Relaxed surfaces of FeNbSe3 (P-31c)

Miller indices refer to the conventional cell with roughly a = 6.2 Å, c = 12.4 Å. A slab's termination, or an adsorbate's site, needn't be the most stable one. Unless it was free, the lattice is the bulk crystal's, which may come from another functional.

A (0001) slab (8 Fe, 8 Nb and 24 Se atoms, net moment 3.7 μB), relaxed in r2SCAN+rVV10 with the first 14 atoms held:
40
Lattice="6.2509 0 0 0 10.8269 0 0 0 26.7309" pbc="T T F"
Se 0.985 1.777 11.93
Se 4.172 3.671 11.93
Se 1.094 5.378 11.93
Se 4.111 7.191 11.93
Se 1.046 9.085 11.93
Se 4.219 10.792 11.93
Fe 3.125 1.804 13.365
Fe 0 7.218 13.365
Se 5.265 1.777 14.801
Se 2.079 3.671 14.801
Se 5.157 5.378 14.801
Se 2.14 7.191 14.801
Se 5.204 9.085 14.801
Se 2.032 10.792 14.801
Fe 3.149 9.117 8.013
Se 5.175 1.951 8.55
Se 5.412 5.487 8.595
Se 1.966 0.141 8.838
Se 2.204 7.098 8.812
Se 5.337 9.131 8.924
Se 2.148 3.691 8.978
Fe 3.687 5.381 10.231
Fe 5.97 0.485 10.279
Nb 3.377 1.846 10.343
Nb 6.111 3.629 10.27
Nb 3.04 9.012 10.444
Nb 6.23 7.021 10.451
Nb 3.146 1.608 16.279
Nb 0.085 3.598 16.287
Nb 5.999 7.259 16.388
Fe 3.407 5.899 16.452
Nb 3.265 9.042 16.461
Fe 5.689 10.794 16.499
Se 4.039 3.718 17.807
Se 0.978 9.105 17.753
Se 0.921 1.685 17.919
Se 1.16 5.554 17.892
Se 3.964 0.073 18.135
Se 4.201 7.364 18.181
Fe 6.228 3.703 18.718

A (0001) slab (4 Fe, 4 Nb and 12 Se atoms, net moment 0.2 μB), relaxed in r2SCAN+rVV10 with the first 10 atoms held:
20
Lattice="6.2509 0 0 -3.1254 5.4134 0 0 0 25.295" pbc="T T F"
Nb 0 3.609 10.265
Fe 0 0 10.378
Nb 3.125 1.804 10.49
Se 0.985 1.777 11.93
Se -2.079 3.671 11.93
Se 1.094 5.378 11.93
Fe 3.125 1.804 13.365
Se -0.985 1.777 14.801
Se 2.079 3.671 14.801
Se -1.094 5.378 14.801
Fe 0 3.609 7.957
Se 1.993 0.117 8.751
Se 5.153 1.668 8.751
Se 2.23 3.629 8.751
Nb 3.125 1.804 16.247
Fe 0 0 16.412
Nb 0 3.609 16.496
Se 4.181 0.02 17.899
Se 1.052 1.783 17.899
Se 4.143 3.611 17.899
